Relaxed structures from a DFT study of a neutral Sb atom on Ge's site in H-covered Ge(111)

They can include metastable forms and reference structures, such as a clean host or a free molecule. Learned potentials proposed many of the starting structures, and made any amorphous part.

A slab (Ge107H18Sb), relaxed in r2SCAN+rVV10 with the first 27 atoms held:
126
Lattice="12.0007 0 0 -6.0004 10.3929 0 0 0 32.5" pbc="T T F"
H 0 2.309 6
H 4 2.309 6
H 8.001 2.309 6
H -2 5.774 6
H 2 5.774 6
H 6 5.774 6
H -4 9.238 6
H 0 9.238 6
H 4 9.238 6
Ge 0 2.309 7.54
Ge 4 2.309 7.54
Ge 8.001 2.309 7.54
Ge -2 5.774 7.54
Ge 2 5.774 7.54
Ge 6 5.774 7.54
Ge -4 9.238 7.54
Ge 0 9.238 7.54
Ge 4 9.238 7.54
Ge 2 1.155 8.357
Ge 6 1.155 8.357
Ge 10.001 1.155 8.357
Ge 0 4.619 8.357
Ge 4 4.619 8.357
Ge 8.001 4.619 8.357
Ge -2 8.083 8.357
Ge 2 8.083 8.357
Ge 6 8.083 8.357
Ge 1.996 1.158 10.795
Ge 5.997 1.158 10.794
Ge 9.997 1.157 10.794
Ge -0.004 4.622 10.795
Ge 3.996 4.622 10.795
Ge 7.996 4.621 10.794
Ge -2.004 8.086 10.795
Ge 1.996 8.086 10.795
Ge 5.996 8.085 10.795
Ge 3.999 0.002 11.611
Ge 7.998 0.002 11.612
Ge 11.998 0.002 11.611
Ge 1.998 3.466 11.614
Ge 5.998 3.466 11.613
Ge 9.998 3.466 11.612
Ge -0.002 6.93 11.613
Ge 3.997 6.93 11.613
Ge 7.998 6.928 11.611
Ge 3.999 0.004 14.061
Ge 7.998 0.002 14.063
Ge 11.997 0.002 14.061
Ge 1.998 3.466 14.065
Ge 5.998 3.466 14.063
Ge 9.998 3.465 14.063
Ge -0.003 6.93 14.065
Ge 3.997 6.93 14.065
Ge 7.998 6.928 14.061
Ge -0.001 2.31 14.882
Ge 4.001 2.311 14.883
Ge 8 2.31 14.883
Ge -2.001 5.773 14.882
Ge 1.999 5.775 14.885
Ge 6 5.774 14.883
Ge -3.999 9.238 14.87
Ge 0 9.239 14.882
Ge 4 9.239 14.882
Ge -0.013 2.315 17.331
Ge 3.988 2.318 17.333
Ge 7.988 2.316 17.332
Ge -2.014 5.78 17.332
Ge 1.987 5.781 17.336
Ge 5.987 5.781 17.333
Ge -4.013 9.246 17.315
Ge -0.012 9.247 17.332
Ge 3.989 9.247 17.331
Ge 1.993 1.154 18.137
Ge 5.992 1.161 18.149
Ge 9.992 1.16 18.149
Ge -0.009 4.623 18.148
Ge 7.991 4.623 18.148
Ge -2.011 8.09 18.137
Ge 1.993 8.089 18.149
Ge 5.997 8.09 18.137
Ge 3.991 4.625 18.153
Ge 1.988 1.147 20.588
Ge 5.988 1.162 20.601
Ge 9.99 1.161 20.601
Ge -0.021 4.62 20.603
Ge 3.996 4.622 20.609
Ge 7.988 4.626 20.601
Ge -2.024 8.097 20.587
Ge 1.989 8.102 20.604
Ge 6.001 8.097 20.588
Ge 3.992 0.008 21.425
Ge 7.99 0.014 21.429
Ge 11.989 0.007 21.423
Ge 1.988 3.458 21.394
Ge 5.994 3.468 21.429
Ge 9.984 3.467 21.429
Ge -0.018 6.939 21.393
Ge 4 6.943 21.395
Ge 7.99 6.932 21.425
Ge 1.968 3.288 23.832
Ge -0.156 7.02 23.831
Ge 4.138 7.045 23.832
Ge -0.002 0.001 23.866
Ge 3.98 0.002 23.87
Ge 7.988 0.022 23.871
Ge 5.984 3.475 23.871
Ge 9.976 3.465 23.87
Ge 7.989 6.946 23.87
Ge -0.051 2.277 24.681
Ge 4.022 2.287 24.679
Ge 7.984 2.321 24.673
Ge -2.043 5.758 24.677
Sb 2.003 5.773 24.66
Ge 6.031 5.768 24.68
Ge -4.006 9.242 24.677
Ge -0.007 9.286 24.679
Ge 4.003 9.299 24.681
H -0.011 2.308 26.222
H 3.964 2.317 26.221
H 7.981 2.323 26.217
H -2.013 5.791 26.22
H 5.976 5.803 26.221
H -4.016 9.248 26.22
H -0.022 9.242 26.222
H 3.997 9.249 26.222
H 1.967 5.794 26.368

A slab (Ge107H18Sb), relaxed in r2SCAN+rVV10 with the first 27 atoms held:
126
Lattice="12.0007 0 0 -6.0004 10.3929 0 0 0 32.5" pbc="T T F"
H 0 2.309 6
H 4 2.309 6
H 8.001 2.309 6
H -2 5.774 6
H 2 5.774 6
H 6 5.774 6
H -4 9.238 6
H 0 9.238 6
H 4 9.238 6
Ge 0 2.309 7.54
Ge 4 2.309 7.54
Ge 8.001 2.309 7.54
Ge -2 5.774 7.54
Ge 2 5.774 7.54
Ge 6 5.774 7.54
Ge -4 9.238 7.54
Ge 0 9.238 7.54
Ge 4 9.238 7.54
Ge 2 1.155 8.357
Ge 6 1.155 8.357
Ge 10.001 1.155 8.357
Ge 0 4.619 8.357
Ge 4 4.619 8.357
Ge 8.001 4.619 8.357
Ge -2 8.083 8.357
Ge 2 8.083 8.357
Ge 6 8.083 8.357
Ge 1.995 1.158 10.795
Ge 5.996 1.159 10.795
Ge 9.995 1.158 10.795
Ge -0.005 4.622 10.795
Ge 3.995 4.623 10.795
Ge 7.995 4.621 10.794
Ge -2.005 8.087 10.794
Ge 1.995 8.087 10.795
Ge 5.995 8.087 10.794
Ge 3.997 0.002 11.613
Ge 7.997 0.002 11.614
Ge 11.997 0.002 11.612
Ge 1.997 3.467 11.614
Ge 5.997 3.467 11.614
Ge 9.997 3.466 11.613
Ge -0.003 6.931 11.613
Ge 3.997 6.931 11.613
Ge 7.997 6.93 11.607
Ge 3.995 0.003 14.064
Ge 7.995 0.004 14.066
Ge 11.995 0.003 14.064
Ge 1.994 3.468 14.066
Ge 5.996 3.468 14.065
Ge 9.995 3.467 14.064
Ge -0.005 6.933 14.064
Ge 3.995 6.933 14.064
Ge 7.996 6.932 14.054
Ge -0.004 2.311 14.884
Ge 3.997 2.312 14.884
Ge 7.997 2.312 14.885
Ge -2.005 5.777 14.878
Ge 1.997 5.777 14.884
Ge 6.001 5.778 14.878
Ge -4.003 9.237 14.878
Ge -0.004 9.24 14.885
Ge 3.997 9.24 14.885
Ge -0.021 2.319 17.334
Ge 3.983 2.32 17.334
Ge 7.982 2.321 17.335
Ge -2.024 5.788 17.327
Ge 1.981 5.788 17.334
Ge 5.989 5.789 17.327
Ge -4.018 9.241 17.326
Ge -0.019 9.249 17.335
Ge 3.983 9.248 17.335
Ge 1.986 1.155 18.137
Ge -0.02 4.631 18.139
Ge 3.993 4.632 18.137
Ge 5.986 1.163 18.153
Ge 9.985 1.162 18.152
Ge 7.987 4.627 18.154
Ge -2.013 8.092 18.153
Ge 1.986 8.093 18.152
Ge 5.987 8.092 18.153
Ge 1.979 1.133 20.59
Ge 5.984 1.165 20.606
Ge 9.974 1.165 20.605
Ge -0.052 4.65 20.591
Ge 4.009 4.649 20.59
Ge 7.978 4.635 20.609
Ge -2.025 8.094 20.609
Ge 1.978 8.101 20.605
Ge 5.984 8.093 20.608
Ge 1.981 3.476 21.291
Ge 3.989 0.012 21.435
Ge 7.98 0.012 21.438
Ge 11.972 0.01 21.431
Ge 5.985 3.469 21.435
Ge 9.975 3.469 21.435
Ge -0.017 6.949 21.436
Ge 3.977 6.949 21.431
Ge 7.981 6.94 21.443
Ge 7.974 0.016 23.88
Sb 1.96 3.486 23.929
Ge 6.005 3.5 23.88
Ge 9.937 3.496 23.879
Ge 7.982 6.941 23.888
Ge -0.058 6.97 23.879
Ge 4.015 6.97 23.873
Ge -2.028 10.372 23.879
Ge 5.972 10.359 23.873
Ge -0.177 2.219 24.737
Ge 4.12 2.24 24.744
Ge 7.976 2.314 24.683
Ge -2.02 5.786 24.695
Ge 5.991 5.792 24.692
Ge 1.989 5.971 24.738
Ge -4.02 9.239 24.692
Ge -0.015 9.259 24.683
Ge 3.973 9.253 24.677
H 7.963 2.331 26.226
H -2.025 5.79 26.237
H 5.969 5.794 26.234
H -4.032 9.257 26.235
H -0.037 9.262 26.226
H 3.975 9.251 26.22
H -0.126 2.268 26.278
H 4.019 2.3 26.282
H 1.974 5.902 26.278

A slab (Ge107H18Sb), relaxed in r2SCAN+rVV10 with the first 27 atoms held:
126
Lattice="12.0007 0 0 -6.0004 10.3929 0 0 0 32.5" pbc="T T F"
H 0 2.309 6
H 4 2.309 6
H 8.001 2.309 6
H -2 5.774 6
H 2 5.774 6
H 6 5.774 6
H -4 9.238 6
H 0 9.238 6
H 4 9.238 6
Ge 0 2.309 7.54
Ge 4 2.309 7.54
Ge 8.001 2.309 7.54
Ge -2 5.774 7.54
Ge 2 5.774 7.54
Ge 6 5.774 7.54
Ge -4 9.238 7.54
Ge 0 9.238 7.54
Ge 4 9.238 7.54
Ge 2 1.155 8.357
Ge 6 1.155 8.357
Ge 10.001 1.155 8.357
Ge 0 4.619 8.357
Ge 4 4.619 8.357
Ge 8.001 4.619 8.357
Ge -2 8.083 8.357
Ge 2 8.083 8.357
Ge 6 8.083 8.357
Ge 1.993 1.158 10.797
Ge 5.994 1.158 10.796
Ge 9.994 1.157 10.796
Ge -0.007 4.623 10.797
Ge 3.994 4.623 10.796
Ge 7.994 4.621 10.795
Ge -2.005 8.088 10.795
Ge 1.994 8.087 10.796
Ge 5.994 8.087 10.795
Ge 3.996 0.003 11.615
Ge 7.995 0.003 11.616
Ge 11.996 0.002 11.615
Ge 1.995 3.467 11.616
Ge 5.995 3.466 11.615
Ge 9.996 3.466 11.615
Ge -0.004 6.932 11.615
Ge 3.996 6.932 11.615
Ge 7.998 6.93 11.608
Ge 3.983 0.009 14.066
Ge 7.983 0.01 14.068
Ge 11.983 0.008 14.066
Ge 1.982 3.474 14.067
Ge 5.984 3.474 14.066
Ge 9.983 3.473 14.067
Ge -0.017 6.939 14.067
Ge 3.985 6.94 14.066
Ge 7.985 6.938 14.056
Ge -0.014 2.316 14.885
Ge 3.986 2.318 14.884
Ge 7.986 2.318 14.888
Ge -2.016 5.783 14.882
Ge 1.987 5.782 14.885
Ge 5.991 5.783 14.879
Ge -4.013 9.241 14.879
Ge -0.015 9.247 14.888
Ge 3.985 9.246 14.888
Ge -0.044 2.324 17.338
Ge 3.975 2.324 17.338
Ge 7.965 2.332 17.34
Ge -2.044 5.799 17.333
Ge 1.966 5.805 17.338
Ge 5.977 5.801 17.33
Ge -4.036 9.245 17.33
Ge -0.037 9.257 17.341
Ge 3.966 9.258 17.34
Ge 1.968 1.166 18.132
Ge -0.035 4.639 18.138
Ge 3.974 4.641 18.132
Ge 5.973 1.171 18.168
Ge 9.962 1.171 18.168
Ge 7.968 4.636 18.17
Ge -2.032 8.103 18.17
Ge 1.967 8.108 18.168
Ge 5.965 8.104 18.168
Ge 1.945 1.036 20.58
Ge 5.954 1.182 20.62
Ge 9.944 1.18 20.62
Ge -0.179 4.722 20.587
Ge 4.076 4.726 20.58
Ge 7.949 4.653 20.626
Ge -2.056 8.111 20.626
Ge 1.95 8.12 20.62
Ge 5.955 8.11 20.623
Ge 3.98 0.01 21.473
Ge 7.952 0.028 21.463
Ge 11.924 0.006 21.471
Sb 1.955 3.491 21.52
Ge 5.981 3.477 21.473
Ge 9.921 3.475 21.475
Ge -0.049 6.992 21.475
Ge 3.957 6.992 21.471
Ge 7.953 6.956 21.463
Ge 3.931 0.033 23.916
Ge 7.936 0.037 23.906
Ge 11.939 0.027 23.914
Ge 5.937 3.507 23.916
Ge 9.923 3.507 23.919
Ge -0.076 6.974 23.919
Ge 3.946 6.969 23.914
Ge 7.936 6.966 23.906
Ge 1.924 3.508 24.156
Ge 7.932 2.34 24.707
Ge -2.068 5.813 24.707
Ge 5.943 5.812 24.706
Ge -4.062 9.268 24.706
Ge -0.061 9.282 24.707
Ge 3.935 9.276 24.703
Ge -0.119 2.314 24.758
Ge 3.978 2.322 24.755
Ge 1.936 5.875 24.759
H 5.931 5.815 26.249
H -4.071 9.277 26.249
H 3.93 9.279 26.246
H -0.2 2.276 26.299
H 4.024 2.295 26.298
H 7.918 2.344 26.251
H -2.075 5.817 26.25
H 1.929 5.963 26.3
H -0.071 9.292 26.25

A slab (Ge107H18Sb), relaxed in r2SCAN+rVV10 with the first 27 atoms held:
126
Lattice="12.0007 0 0 -6.0004 10.3929 0 0 0 32.5" pbc="T T F"
H 0 2.309 6
H 4 2.309 6
H 8.001 2.309 6
H -2 5.774 6
H 2 5.774 6
H 6 5.774 6
H -4 9.238 6
H 0 9.238 6
H 4 9.238 6
Ge 0 2.309 7.54
Ge 4 2.309 7.54
Ge 8.001 2.309 7.54
Ge -2 5.774 7.54
Ge 2 5.774 7.54
Ge 6 5.774 7.54
Ge -4 9.238 7.54
Ge 0 9.238 7.54
Ge 4 9.238 7.54
Ge 2 1.155 8.357
Ge 6 1.155 8.357
Ge 10.001 1.155 8.357
Ge 0 4.619 8.357
Ge 4 4.619 8.357
Ge 8.001 4.619 8.357
Ge -2 8.083 8.357
Ge 2 8.083 8.357
Ge 6 8.083 8.357
Ge 1.996 1.157 10.796
Ge 5.996 1.158 10.797
Ge 9.996 1.156 10.796
Ge -0.004 4.622 10.797
Ge 3.997 4.622 10.796
Ge 7.996 4.621 10.796
Ge -2.004 8.086 10.796
Ge 1.997 8.087 10.796
Ge 5.997 8.085 10.79
Ge 3.998 0.001 11.616
Ge 7.998 0.002 11.617
Ge 1.998 3.466 11.616
Ge 5.998 3.466 11.617
Ge 9.998 3.465 11.615
Ge -0.001 6.93 11.615
Ge 4.001 6.932 11.611
Ge 7.997 6.93 11.611
Ge 5.998 10.391 11.61
Ge 3.987 0.007 14.068
Ge 7.988 0.007 14.069
Ge 1.99 3.47 14.068
Ge 5.988 3.473 14.069
Ge 9.986 3.469 14.066
Ge -0.011 6.939 14.066
Ge 3.996 6.941 14.059
Ge 7.983 6.939 14.06
Ge 5.988 10.39 14.059
Ge -0.008 2.304 14.869
Ge 3.993 2.314 14.888
Ge 7.991 2.314 14.889
Ge -2.014 5.782 14.871
Ge 2.001 5.784 14.87
Ge 5.993 5.779 14.889
Ge -4.008 9.243 14.889
Ge -0.009 9.244 14.888
Ge 3.991 9.244 14.89
Ge -0.026 2.286 17.318
Ge 3.979 2.322 17.34
Ge 7.968 2.323 17.34
Ge -2.059 5.808 17.32
Ge 2.008 5.809 17.318
Ge 5.975 5.793 17.342
Ge -4.029 9.252 17.342
Ge -0.028 9.259 17.34
Ge 3.975 9.253 17.344
Ge -0.021 4.631 17.999
Ge 1.985 1.167 18.168
Ge 5.976 1.169 18.176
Ge 9.967 1.168 18.169
Ge 3.983 4.626 18.168
Ge 7.971 4.626 18.171
Ge -2.021 8.105 18.171
Ge 1.971 8.106 18.169
Ge 5.975 8.098 18.174
Ge 1.968 1.142 20.624
Ge 9.96 1.138 20.623
Ge 5.966 1.175 20.63
Sb -0.041 4.642 20.637
Ge 3.996 4.654 20.624
Ge 7.932 4.653 20.627
Ge -2.063 8.125 20.626
Ge 1.994 8.127 20.623
Ge 5.967 8.103 20.628
Ge 3.976 0.023 21.473
Ge 7.964 0.022 21.47
Ge 11.97 0.011 21.469
Ge 2.102 3.406 21.528
Ge 9.829 3.398 21.53
Ge 5.968 3.474 21.473
Ge 7.964 6.95 21.471
Ge 3.975 6.95 21.469
Ge -0.028 7.11 21.529
Ge 3.954 0.028 23.919
Ge 7.956 0.027 23.916
Ge 11.955 0.019 23.91
Ge 5.952 3.491 23.919
Ge 3.961 6.959 23.91
Ge 7.948 6.96 23.912
Ge 1.961 3.487 23.962
Ge 9.937 3.481 23.965
Ge -0.047 6.977 23.964
Ge -0.048 2.321 24.709
Ge 3.969 2.328 24.731
Ge 7.936 2.323 24.736
Ge -2.054 5.806 24.703
Ge 1.966 5.809 24.708
Ge 5.957 5.799 24.705
Ge -4.043 9.265 24.705
Ge -0.043 9.288 24.736
Ge 3.957 9.264 24.702
H -2.056 5.807 26.247
H 5.951 5.808 26.248
H -4.054 9.265 26.248
H 3.957 9.263 26.246
H -0.052 2.321 26.252
H 3.977 2.323 26.274
H 7.905 2.311 26.279
H 1.964 5.813 26.251
H -0.048 9.319 26.279

A slab (Ge107H18Sb), relaxed in r2SCAN+rVV10 with the first 27 atoms held:
126
Lattice="12.0007 0 0 -6.0004 10.3929 0 0 0 32.5" pbc="T T F"
H 0 2.309 6
H 4 2.309 6
H 8.001 2.309 6
H -2 5.774 6
H 2 5.774 6
H 6 5.774 6
H -4 9.238 6
H 0 9.238 6
H 4 9.238 6
Ge 0 2.309 7.54
Ge 4 2.309 7.54
Ge 8.001 2.309 7.54
Ge -2 5.774 7.54
Ge 2 5.774 7.54
Ge 6 5.774 7.54
Ge -4 9.238 7.54
Ge 0 9.238 7.54
Ge 4 9.238 7.54
Ge 2 1.155 8.357
Ge 6 1.155 8.357
Ge 10.001 1.155 8.357
Ge 0 4.619 8.357
Ge 4 4.619 8.357
Ge 8.001 4.619 8.357
Ge -2 8.083 8.357
Ge 2 8.083 8.357
Ge 6 8.083 8.357
Ge 1.991 1.123 10.791
Ge 5.994 1.158 10.798
Ge 9.985 1.159 10.798
Ge -0.039 4.642 10.791
Ge 4.023 4.643 10.791
Ge 7.992 4.629 10.8
Ge -2.013 8.086 10.8
Ge 1.988 8.095 10.799
Ge 5.993 8.088 10.801
Ge 1.996 3.467 11.477
Ge 4.003 0 11.63
Ge 7.991 0.006 11.636
Ge 11.98 0.003 11.631
Ge 6.002 3.462 11.63
Ge 9.986 3.462 11.632
Ge -0.006 6.943 11.632
Ge 3.987 6.945 11.631
Ge 7.991 6.934 11.635
Ge 7.977 0.014 14.09
Sb 1.975 3.479 14.105
Ge 6.009 3.493 14.085
Ge 9.945 3.491 14.086
Ge 7.979 6.941 14.09
Ge -0.051 6.963 14.086
Ge 4.008 6.966 14.085
Ge -2.021 10.371 14.085
Ge 5.972 10.368 14.085
Ge 7.982 2.313 14.933
Ge -2.022 5.787 14.933
Ge 5.989 5.789 14.932
Ge -4.019 9.241 14.932
Ge -0.012 9.253 14.933
Ge 3.975 9.253 14.932
Ge -0.158 2.234 14.988
Ge 4.122 2.24 14.988
Ge 1.987 5.948 14.988
Ge -0.053 2.325 17.43
Ge 3.968 2.328 17.428
Ge 7.96 2.332 17.386
Ge -2.046 5.8 17.383
Ge 1.961 5.812 17.43
Ge 5.966 5.8 17.383
Ge -4.039 9.255 17.383
Ge -0.04 9.262 17.386
Ge 3.963 9.26 17.386
Ge 1.962 1.164 18.216
Ge 5.976 1.169 18.231
Ge 9.948 1.167 18.232
Ge -0.048 4.647 18.212
Ge 3.973 4.648 18.215
Ge 7.963 4.639 18.211
Ge -2.035 8.106 18.211
Ge 1.963 8.123 18.232
Ge 5.963 8.105 18.212
Ge 1.954 1.178 20.67
Ge 5.96 1.179 20.682
Ge 9.949 1.176 20.683
Ge -0.045 4.645 20.667
Ge 3.957 4.648 20.669
Ge 7.956 4.645 20.664
Ge -2.045 8.109 20.664
Ge 1.956 8.118 20.683
Ge 5.956 8.109 20.665
Ge 3.957 0.023 21.489
Ge 7.956 0.026 21.515
Ge 11.957 0.022 21.49
Ge 1.958 3.489 21.482
Ge 5.96 3.491 21.489
Ge 9.957 3.489 21.487
Ge -0.043 6.954 21.487
Ge 3.959 6.956 21.49
Ge 7.958 6.953 21.484
Ge 3.947 0.028 23.931
Ge 11.948 0.028 23.932
Ge 1.949 3.494 23.924
Ge 5.95 3.496 23.931
Ge 9.95 3.495 23.929
Ge -0.052 6.958 23.929
Ge 3.95 6.96 23.933
Ge 7.949 6.958 23.927
Ge 7.947 0.031 23.954
Ge -0.048 2.339 24.71
Ge 3.951 2.338 24.71
Ge 7.951 2.344 24.721
Ge -2.05 5.803 24.713
Ge 1.951 5.801 24.71
Ge 5.952 5.804 24.714
Ge -4.051 9.265 24.714
Ge -0.054 9.264 24.721
Ge 3.952 9.266 24.724
H -0.048 2.343 26.253
H 3.945 2.342 26.253
H 7.95 2.362 26.264
H -2.054 5.805 26.255
H 1.947 5.799 26.253
H 5.952 5.808 26.257
H -4.054 9.263 26.257
H -0.071 9.256 26.264
H 3.959 9.262 26.267

A slab (Ge107H17Sb), relaxed in r2SCAN+rVV10 with the first 27 atoms held:
125
Lattice="12.0007 0 0 -6.0004 10.3929 0 0 0 32.5" pbc="T T F"
H 0 2.309 6
H 4 2.309 6
H 8.001 2.309 6
H -2 5.774 6
H 2 5.774 6
H 6 5.774 6
H -4 9.238 6
H 0 9.238 6
H 4 9.238 6
Ge 0 2.309 7.54
Ge 4 2.309 7.54
Ge 8.001 2.309 7.54
Ge -2 5.774 7.54
Ge 2 5.774 7.54
Ge 6 5.774 7.54
Ge -4 9.238 7.54
Ge 0 9.238 7.54
Ge 4 9.238 7.54
Ge 2 1.155 8.357
Ge 6 1.155 8.357
Ge 10.001 1.155 8.357
Ge 0 4.619 8.357
Ge 4 4.619 8.357
Ge 8.001 4.619 8.357
Ge -2 8.083 8.357
Ge 2 8.083 8.357
Ge 6 8.083 8.357
Ge 2.003 1.153 10.795
Ge 6.003 1.153 10.795
Ge 10.004 1.153 10.795
Ge 0.003 4.617 10.795
Ge 4.003 4.618 10.795
Ge 8.003 4.618 10.795
Ge -1.997 8.082 10.795
Ge 2.003 8.082 10.795
Ge 6.003 8.082 10.795
Ge -1.996 3.462 11.612
Ge 2.005 3.462 11.612
Ge 6.005 3.462 11.611
Ge -3.996 6.926 11.612
Ge 0.004 6.926 11.612
Ge 4.005 6.926 11.612
Ge -5.995 10.39 11.612
Ge -1.996 10.39 11.612
Ge 2.005 10.39 11.612
Ge -1.993 3.46 14.059
Ge 2.007 3.46 14.06
Ge 6.007 3.46 14.059
Ge -3.993 6.925 14.06
Ge 0.007 6.925 14.06
Ge 4.007 6.925 14.06
Ge -5.992 10.388 14.06
Ge -1.993 10.389 14.06
Ge 2.007 10.389 14.059
Ge 0.009 2.304 14.877
Ge 4.009 2.304 14.876
Ge 8.009 2.304 14.876
Ge -1.992 5.769 14.877
Ge 2.009 5.769 14.877
Ge 6.009 5.769 14.876
Ge -3.991 9.233 14.881
Ge 0.009 9.233 14.877
Ge 4.009 9.233 14.877
Ge 0.011 2.302 17.325
Ge 4.013 2.302 17.325
Ge 8.012 2.303 17.325
Ge -1.989 5.767 17.326
Ge 2.012 5.767 17.326
Ge 6.013 5.767 17.325
Ge -3.988 9.231 17.332
Ge 0.012 9.232 17.326
Ge 4.012 9.232 17.325
Ge 2.014 1.15 18.146
Ge 6.014 1.147 18.143
Ge 10.013 1.147 18.143
Ge 0.013 4.611 18.141
Ge 4.015 4.611 18.141
Ge 8.014 4.611 18.144
Ge -1.984 8.074 18.146
Ge 2.014 8.077 18.141
Ge 6.012 8.074 18.146
Ge 2.016 1.149 20.596
Ge 6.017 1.146 20.591
Ge 10.015 1.146 20.591
Ge 0.013 4.607 20.588
Ge 4.02 4.608 20.588
Ge 8.016 4.609 20.591
Ge -1.98 8.071 20.596
Ge 2.017 8.078 20.588
Ge 6.013 8.072 20.596
Ge -1.984 3.453 21.412
Ge 2.018 3.464 21.407
Ge 6.019 3.453 21.413
Ge -3.982 6.918 21.407
Ge 0.028 6.913 21.407
Ge 4.009 6.913 21.408
Ge -5.983 10.383 21.405
Ge -1.982 10.383 21.407
Ge 2.018 10.384 21.412
Ge -3.98 6.917 23.846
Ge -5.979 10.38 23.843
Ge -1.981 10.381 23.845
Ge 2.018 3.45 23.85
Ge -1.98 3.454 23.854
Ge 6.018 3.454 23.855
Ge 0.018 6.918 23.85
Ge 4.022 6.92 23.85
Ge 2.02 10.381 23.855
Ge 0.022 2.29 24.628
Ge 4.018 2.292 24.63
Ge 8.021 2.298 24.635
Ge -1.982 5.766 24.63
Ge 6.025 5.767 24.631
Ge -3.979 9.226 24.629
Ge 0.015 9.227 24.63
Ge 4.028 9.228 24.629
Sb 2.021 5.761 25.125
H 0.028 2.29 26.171
H 4.018 2.291 26.173
H 8.024 2.297 26.178
H -1.977 5.767 26.173
H 6.025 5.768 26.173
H -3.978 9.225 26.171
H 0.017 9.222 26.173
H 4.031 9.223 26.171
